Relaxed structures: P63/mmc Tc(0001) on Pm-3m PrMg(111)

4 cells of Tc(0001) on 1 of PrMg(111), with [1-210] along [10-1]; the film is strained by +1.1% and +1.1% in the plane and −0.6% along its normal. The learned potential PET-MAD placed the film on the substrate, for up to three pairs of terminations. DFT then relaxed up to 6 Å on each side of the interface, with the rest of the substrate held and the rest of the film rigid, and the same atoms of each slab alone.

The interface (6 Mg, 6 Pr and 24 Tc atoms), relaxed in r2SCAN+rVV10:
36
Lattice="5.5288 0 0 -2.7644 4.7881 0 0 0 38.4" pbc="T T F"
Mg 0.002 3.179 6.914
Pr 2.764 1.582 7.835
Mg 2.763 4.775 8.753
Pr -0.004 3.187 10.08
Mg 2.764 1.593 11.21
Pr 0 0 12.348
Mg 0 3.192 13.477
Pr 2.772 1.596 14.773
Mg 0.006 0.003 15.45
Pr 0.028 3.199 17.399
Mg 2.805 1.598 18.307
Pr -2.704 4.78 18.479
Tc 2.747 0.015 20.679
Tc -1.379 2.447 20.679
Tc 1.371 2.431 20.663
Tc 5.498 0.05 21.022
Tc 2.75 1.634 22.762
Tc -0.007 1.689 22.871
Tc -1.357 4.005 22.871
Tc 1.325 3.994 22.869
Tc -0.014 0.037 25.108
Tc 2.754 0.05 25.105
Tc 1.388 2.422 25.101
Tc 4.124 2.424 25.106
Tc -0.009 1.631 27.207
Tc 2.755 1.631 27.207
Tc -1.391 4.025 27.207
Tc 1.373 4.025 27.207
Tc -0.014 0.042 29.401
Tc 2.751 0.042 29.401
Tc -1.396 2.436 29.401
Tc 1.369 2.436 29.401
Tc -0.011 1.637 31.474
Tc 2.753 1.637 31.474
Tc -1.393 4.03 31.474
Tc 1.371 4.03 31.474

The slab of Pm-3m PrMg(111) alone (6 Mg and 6 Pr atoms), relaxed in r2SCAN+rVV10:
12
Lattice="5.5288 0 0 -2.7644 4.7881 0 0 0 25.6" pbc="T T F"
Mg 0.002 3.179 6.694
Pr 2.764 1.582 7.615
Mg 2.763 4.775 8.533
Pr -0.004 3.187 9.861
Mg 2.764 1.593 10.991
Pr 0 0 12.129
Mg 0 3.192 13.257
Pr 2.764 1.598 14.367
Mg -2.752 4.785 15.509
Pr 0.008 3.194 16.637
Mg 2.759 1.608 17.724
Pr 0.002 0.008 18.803

The strained slab of P63/mmc Tc(0001) alone (24 Tc atoms), relaxed in r2SCAN+rVV10:
24
Lattice="5.5288 0 0 -2.7644 4.7881 0 0 0 24" pbc="T T F"
Tc -0.016 0.041 6.66
Tc 2.748 0.041 6.66
Tc -1.398 2.435 6.66
Tc 1.366 2.435 6.66
Tc -0.009 1.633 8.675
Tc 2.756 1.633 8.675
Tc -1.391 4.027 8.675
Tc 1.373 4.027 8.675
Tc -0.02 0.042 10.971
Tc 2.744 0.042 10.971
Tc -1.403 2.436 10.971
Tc 1.362 2.436 10.971
Tc -0.008 1.63 13.068
Tc 2.756 1.63 13.068
Tc -1.39 4.024 13.068
Tc 1.374 4.024 13.068
Tc -0.013 0.041 15.263
Tc 2.752 0.041 15.263
Tc -1.395 2.435 15.263
Tc 1.37 2.435 15.263
Tc -0.01 1.636 17.335
Tc 2.754 1.636 17.335
Tc -1.392 4.03 17.335
Tc 1.372 4.03 17.335

The interface (6 Mg, 6 Pr and 24 Tc atoms), relaxed in r2SCAN+rVV10:
36
Lattice="5.5288 0 0 -2.7644 4.7881 0 0 0 38.4" pbc="T T F"
Pr 2.764 4.773 6.805
Mg 0 3.181 7.954
Pr 2.764 1.59 8.945
Mg 2.765 4.785 10.075
Pr -0.002 3.191 11.317
Mg 2.764 1.596 12.439
Pr 0 0 13.567
Mg -0.001 3.19 14.627
Pr 2.77 1.589 15.7
Mg 2.77 4.76 18.105
Pr 0.012 3.161 18.19
Mg 2.773 1.565 18.731
Tc 4.194 0.745 20.838
Tc 1.335 0.759 20.85
Tc 2.752 3.214 20.851
Tc -0.017 3.176 20.976
Tc 2.765 0.006 22.923
Tc 1.399 2.358 22.926
Tc 4.119 2.351 22.923
Tc 2.763 4.763 22.918
Tc 1.373 0.776 25.208
Tc 4.138 0.777 25.207
Tc -0.007 3.17 25.2
Tc 2.757 3.172 25.207
Tc 1.377 2.37 27.301
Tc 4.142 2.37 27.301
Tc -0.005 4.764 27.301
Tc 2.759 4.764 27.301
Tc 1.373 0.781 29.496
Tc 4.137 0.781 29.496
Tc -0.009 3.175 29.496
Tc 2.755 3.175 29.496
Tc 1.375 2.376 31.568
Tc 4.14 2.376 31.568
Tc -0.007 4.769 31.568
Tc 2.757 4.769 31.568

The slab of Pm-3m PrMg(111) alone (6 Mg and 6 Pr atoms), relaxed in r2SCAN+rVV10:
12
Lattice="5.5288 0 0 -2.7644 4.7881 0 0 0 25.6" pbc="T T F"
Pr 2.764 4.773 6.704
Mg 0 3.181 7.852
Pr 2.764 1.59 8.843
Mg 2.765 4.785 9.974
Pr -0.002 3.191 11.216
Mg 2.764 1.596 12.337
Pr 0 0 13.466
Mg 0 3.193 14.538
Pr 2.761 1.6 15.684
Mg -0.002 0.004 17.035
Pr -0.003 3.197 17.817
Mg 2.768 1.598 18.859
